Relaxed structures: I4/mmm In(101) on P6/mmm HfB2(11-20)

10 cells of In(101) on 5 of HfB2(11-20), with [3-1-3] along [1-10-2]; the film is strained by +0.4% and −1.5% in the plane and +1.1% along its normal. The learned potential PET-MAD placed the film on the substrate, for up to three pairs of terminations. DFT then relaxed up to 6 Å on each side of the interface, with the rest of the substrate held and the rest of the film rigid, and the same atoms of each slab alone.

The interface (B80Hf40In50), relaxed in r2SCAN+rVV10:
170
Lattice="-6.9507 5.4261 0 -3.4754 -10.8522 0 0 0 38.4" pbc="T T F"
Hf -3.475 -8.14 7.135
Hf -6.95 -2.714 7.135
Hf -3.475 -2.714 7.135
Hf -6.95 2.712 7.135
Hf -3.475 2.712 7.135
B -8.687 -6.3 7.212
B -5.211 -6.3 7.212
B -8.689 -4.559 7.215
B -5.214 -4.559 7.215
B -1.738 -4.559 7.215
B -8.687 -0.874 7.212
B -5.211 -0.874 7.212
B -1.736 -0.874 7.212
B -5.214 0.867 7.215
B -1.738 0.867 7.215
B -5.213 -9.042 8.723
B -5.212 -7.237 8.725
Hf -6.95 -5.427 8.716
Hf -3.474 -5.427 8.716
B -8.688 -3.616 8.723
B -5.213 -3.616 8.723
B -1.738 -3.616 8.723
B -8.687 -1.811 8.725
B -5.212 -1.811 8.725
B -1.736 -1.811 8.725
Hf -6.949 0 8.716
Hf -3.474 -0.001 8.716
B -5.213 1.81 8.723
B -5.212 3.615 8.725
Hf -6.95 5.426 8.716
Hf -3.476 -8.138 10.283
B -8.687 -6.332 10.303
B -5.212 -6.332 10.303
B -8.688 -4.521 10.303
B -5.212 -4.521 10.303
B -1.737 -4.521 10.303
Hf -6.951 -2.712 10.283
Hf -3.476 -2.712 10.283
B -8.687 -0.906 10.303
B -5.212 -0.906 10.303
B -1.736 -0.906 10.303
B -5.212 0.905 10.303
B -1.737 0.905 10.303
Hf -6.951 2.714 10.283
Hf -3.476 2.714 10.283
B -5.213 -9.043 11.858
B -5.213 -7.235 11.858
Hf -6.951 -5.426 11.858
Hf -3.475 -5.426 11.858
B -8.688 -3.617 11.858
B -5.213 -3.617 11.858
B -1.738 -3.617 11.858
B -8.688 -1.809 11.858
B -5.213 -1.809 11.858
B -1.738 -1.809 11.858
Hf -6.951 0 11.858
Hf -3.475 0 11.858
Hf 0 0 11.858
B -5.213 1.809 11.858
B -5.213 3.617 11.858
Hf -3.473 -8.14 13.422
B -8.691 -6.329 13.427
B -5.217 -6.33 13.424
B -8.685 -4.522 13.427
B -5.211 -4.523 13.425
B -1.736 -4.522 13.426
Hf -6.952 -2.714 13.422
Hf -3.476 -2.713 13.418
B -8.69 -0.904 13.426
B -5.217 -0.905 13.426
B -1.74 -0.903 13.423
B -5.213 0.905 13.425
B -1.734 0.905 13.422
Hf -6.951 2.714 13.421
Hf -3.478 2.715 13.421
B -5.22 -9.044 14.982
B -5.207 -7.233 14.984
Hf -10.424 -5.424 14.991
Hf -6.952 -5.428 14.993
Hf -3.474 -5.429 14.987
B -8.694 -3.62 14.995
B -5.219 -3.622 14.991
B -1.743 -3.619 14.99
B -8.682 -1.806 14.995
B -5.21 -1.807 14.991
B -1.734 -1.805 14.988
Hf -6.952 0.001 14.989
Hf -3.479 0.004 14.983
B -5.221 1.807 14.993
B -5.208 3.622 14.992
Hf -3.474 -8.14 16.579
B -8.698 -6.318 16.583
B -5.214 -6.314 16.563
B -8.678 -4.532 16.584
B -5.205 -4.535 16.569
B -1.742 -4.53 16.571
Hf -6.949 -2.719 16.591
Hf -3.477 -2.714 16.572
B -8.686 -0.893 16.576
B -5.213 -0.896 16.571
B -1.749 -0.891 16.559
B -5.217 0.892 16.573
B -1.74 0.889 16.554
Hf -6.953 2.721 16.59
Hf -3.478 2.716 16.574
B -5.218 -9.04 18.037
B -5.211 -7.243 18.045
B -5.209 -3.59 18.049
B -1.749 -3.566 18.04
B -5.204 -1.859 18.045
B -1.744 -1.831 18.04
Hf -3.49 -10.839 18.123
Hf -6.943 -5.434 18.139
Hf -3.458 -5.433 18.137
B -8.672 -3.586 18.08
B -8.66 -1.835 18.073
Hf -6.954 0.003 18.127
Hf -3.496 0.004 18.12
B -5.243 1.831 18.075
B -5.236 3.59 18.076
In -3.709 -8.16 19.837
In -6.796 -8.149 19.77
In -2.027 -3.868 20.404
In -4.928 -1.529 20.414
In -1.881 -0.955 20.422
In -5.081 -4.476 20.466
In -5.873 4.143 20.547
In -8.079 -4.142 20.6
In -8.181 -1.248 20.56
In -5.811 1.254 20.624
In -5.512 -8.245 22.553
In -3.16 -6.085 23.119
In -3.864 -2.769 23.142
In -6.194 -5.082 23.246
In -9.46 -3.915 23.307
In -6.952 -1.767 23.304
In -1.442 -0.518 23.304
In -4.487 0.513 23.268
In -7.73 1.674 23.275
In -5.129 3.729 23.384
In -4.34 -9.511 25.969
In -5.036 -6.255 25.969
In -8.163 -5.17 25.969
In -2.603 -4.085 25.969
In -5.731 -2.999 25.969
In -8.858 -1.914 25.969
In -3.298 -0.829 25.969
In -6.426 0.256 25.969
In -3.993 2.427 25.969
In -7.121 3.512 25.969
In -3.778 -7.689 28.632
In -6.906 -6.604 28.632
In -10.034 -5.518 28.632
In -4.473 -4.433 28.632
In -7.601 -3.348 28.632
In -2.04 -2.263 28.632
In -5.168 -1.177 28.632
In -8.296 -0.092 28.632
In -2.736 0.993 28.632
In -5.863 2.078 28.632
In -5.649 -8.027 31.353
In -3.216 -5.857 31.353
In -6.344 -4.771 31.353
In -9.471 -3.686 31.353
In -3.911 -2.601 31.353
In -7.039 -1.516 31.353
In -1.478 -0.431 31.353
In -4.606 0.655 31.353
In -7.734 1.74 31.353
In -5.301 3.91 31.353

The strained slab of I4/mmm In(101) alone (In50), relaxed in r2SCAN+rVV10:
50
Lattice="-6.9507 5.4261 0 -3.4754 -10.8522 0 0 0 24" pbc="T T F"
In -3.776 -7.981 6.521
In -6.904 -6.896 6.522
In -4.476 -4.725 6.524
In -7.601 -3.638 6.522
In -2.044 -2.553 6.521
In -5.172 -1.468 6.52
In -8.3 -0.381 6.52
In -2.734 0.702 6.523
In -5.864 1.786 6.519
In -6.556 5.04 6.523
In -5.641 -8.171 9.241
In -3.21 -6.002 9.241
In -6.339 -4.915 9.242
In -9.464 -3.833 9.241
In -3.906 -2.747 9.241
In -7.034 -1.657 9.24
In -1.471 -0.576 9.241
In -4.598 0.508 9.24
In -7.728 1.597 9.24
In -5.292 3.762 9.241
In -4.407 -9.627 11.99
In -5.103 -6.371 11.99
In -8.23 -5.286 11.99
In -2.67 -4.201 11.99
In -5.798 -3.116 11.99
In -8.925 -2.03 11.99
In -3.365 -0.945 11.99
In -6.493 0.14 11.99
In -4.06 2.31 11.99
In -7.188 3.396 11.99
In -3.845 -7.805 14.653
In -6.973 -6.72 14.653
In -10.101 -5.635 14.653
In -4.54 -4.549 14.653
In -7.668 -3.464 14.653
In -2.107 -2.379 14.653
In -5.235 -1.294 14.653
In -8.363 -0.208 14.653
In -2.803 0.877 14.653
In -5.93 1.962 14.653
In -5.716 -8.143 17.373
In -3.283 -5.973 17.373
In -6.41 -4.888 17.373
In -9.538 -3.802 17.373
In -3.978 -2.717 17.373
In -7.106 -1.632 17.373
In -1.545 -0.547 17.373
In -4.673 0.538 17.373
In -7.801 1.624 17.373
In -5.368 3.794 17.373
